Relaxed structures: GaAs0.5625Sb0.4375/In0.0625Al0.875Ga0.0625As on AlAs0.75Sb0.25(001)

Each layer is strained to the substrate's lattice, and an alloy is one quasirandom cell.

Bulk In0.0625Al0.875Ga0.0625As, strained in its (001) plane (14 Al, 16 As, 1 Ga and 1 In atoms), relaxed in r2SCAN+rVV10:
32
Lattice="8.1883 0 0 0 8.1883 0 0 0 11.1809" pbc="T T T"
Al 4.095 4.096 0.699
Al 8.187 4.096 0.694
Al 4.095 8.186 0.703
Al 8.187 8.186 0.699
As 2.047 0.002 2.093
As 6.142 0 2.096
As 2.058 4.09 2.069
As 6.131 4.094 2.073
Al 2.063 2.06 3.473
Al 6.126 2.061 3.47
Ga 2.063 6.126 3.469
Al 6.126 6.127 3.467
As 0 2.145 4.806
As 8.186 6.046 4.811
As 4.095 2.047 4.891
As 4.096 6.141 4.893
In 0.001 0.001 6.29
Al 4.092 0 6.29
Al 0.002 4.094 6.288
Al 4.093 4.093 6.289
As 2.048 4.094 7.689
As 6.141 4.095 7.687
As 2.144 0 7.774
As 6.043 0 7.772
Al 2.061 2.063 9.109
Al 6.127 2.063 9.108
Al 2.061 6.125 9.108
Al 6.127 6.126 9.108
As 0.001 2.047 10.483
As 4.093 2.058 10.507
As 0 6.141 10.481
As 4.094 6.131 10.505

A superlattice of the two layers (21 Al, 39 As, 26 Ga, 1 In and 9 Sb atoms), relaxed in r2SCAN:
96
Lattice="8.1883 0 0 0 8.1883 0 0 0 34.4889" pbc="T T T"
Ga 0.074 0.029 0.714
Ga 4.009 8.187 0.742
Ga 4.096 4.096 0.819
Ga 8.187 4.074 0.792
As 2.028 0.017 2.185
Sb 6.151 0.005 2.237
As 2.033 4.081 2.191
As 6.157 4.074 2.237
Ga 2.041 2.053 3.617
Ga 1.984 6.14 3.552
Ga 6.238 6.042 3.699
Ga 6.141 2.127 3.757
As 0.048 2.062 5.087
As 4.04 2.066 5.094
As 0.068 6.125 5.089
Sb 4.058 6.129 5.139
Ga 0.083 0.005 6.485
Ga 0.101 4.089 6.501
Ga 3.999 0.12 6.596
Ga 3.983 3.98 6.615
As 2.007 0.037 8.034
As 2.006 4.057 8.036
Sb 6.169 0.042 8.058
Sb 6.17 4.055 8.057
Ga 2.04 6.126 9.385
Ga 1.958 2.065 9.498
Ga 6.133 6.143 9.593
Ga 6.263 2.049 9.71
As 0.079 2.073 11.093
Sb 4.05 2.061 11.103
Sb 0.057 6.126 11.084
Sb 4.025 6.118 11.098
Ga 0.116 0.109 12.539
Ga 0.035 3.994 12.635
Ga 4.074 4.086 12.75
Ga 3.964 8.185 12.668
As 1.993 0.034 14.113
Sb 6.178 0.021 14.051
As 6.186 4.046 14.08
As 2.012 4.06 14.121
Ga 6.271 6.045 15.504
Ga 1.935 6.14 15.463
Ga 2.034 2.049 15.573
Ga 6.15 2.112 15.617
Sb 4.092 6.137 16.937
As 0.01 2.058 17.016
As 4.081 2.054 16.991
As 0.018 6.124 17.008
Al 8.185 0.002 18.4
Al 0.017 4.088 18.421
Al 4.1 0.089 18.464
Al 4.078 4.009 18.455
As 2.033 0.017 19.832
As 6.157 0.016 19.84
As 2.05 4.073 19.834
As 6.139 4.079 19.806
Al 2.046 2.055 21.248
Al 6.142 2.064 21.236
Ga 2.064 6.131 21.214
Al 6.121 6.125 21.203
As 4.097 2.045 22.65
As 8.186 2.143 22.598
As 8.182 6.047 22.562
As 4.098 6.143 22.647
Al 4.093 0 24.06
Al 0.001 4.102 24.063
Al 4.092 4.095 24.053
In 8.186 8.179 24.072
As 2.05 4.098 25.466
As 6.137 4.099 25.464
As 2.148 8.187 25.556
As 6.037 8.187 25.555
Al 2.064 2.067 26.897
Al 6.122 2.066 26.894
Al 2.065 6.124 26.9
Al 6.122 6.126 26.897
As 8.186 2.047 28.271
As 4.095 2.065 28.311
As 4.096 6.125 28.307
As 8.186 6.143 28.271
Al 0 -0.001 29.677
Al 4.101 4.1 29.704
Al 8.18 4.096 29.669
Al 4.093 8.185 29.685
As 2.039 4.094 31.05
As 6.147 4.098 31.089
As 2.046 8.187 31.079
As 6.141 8.187 31.079
Al 6.134 2.046 32.473
Al 2.055 2.067 32.452
Ga 2.04 6.119 32.468
Al 6.145 6.144 32.483
As 0.012 2.068 33.827
As 4.084 2.065 33.863
As 0.007 6.13 33.873
As 4.083 6.125 33.866
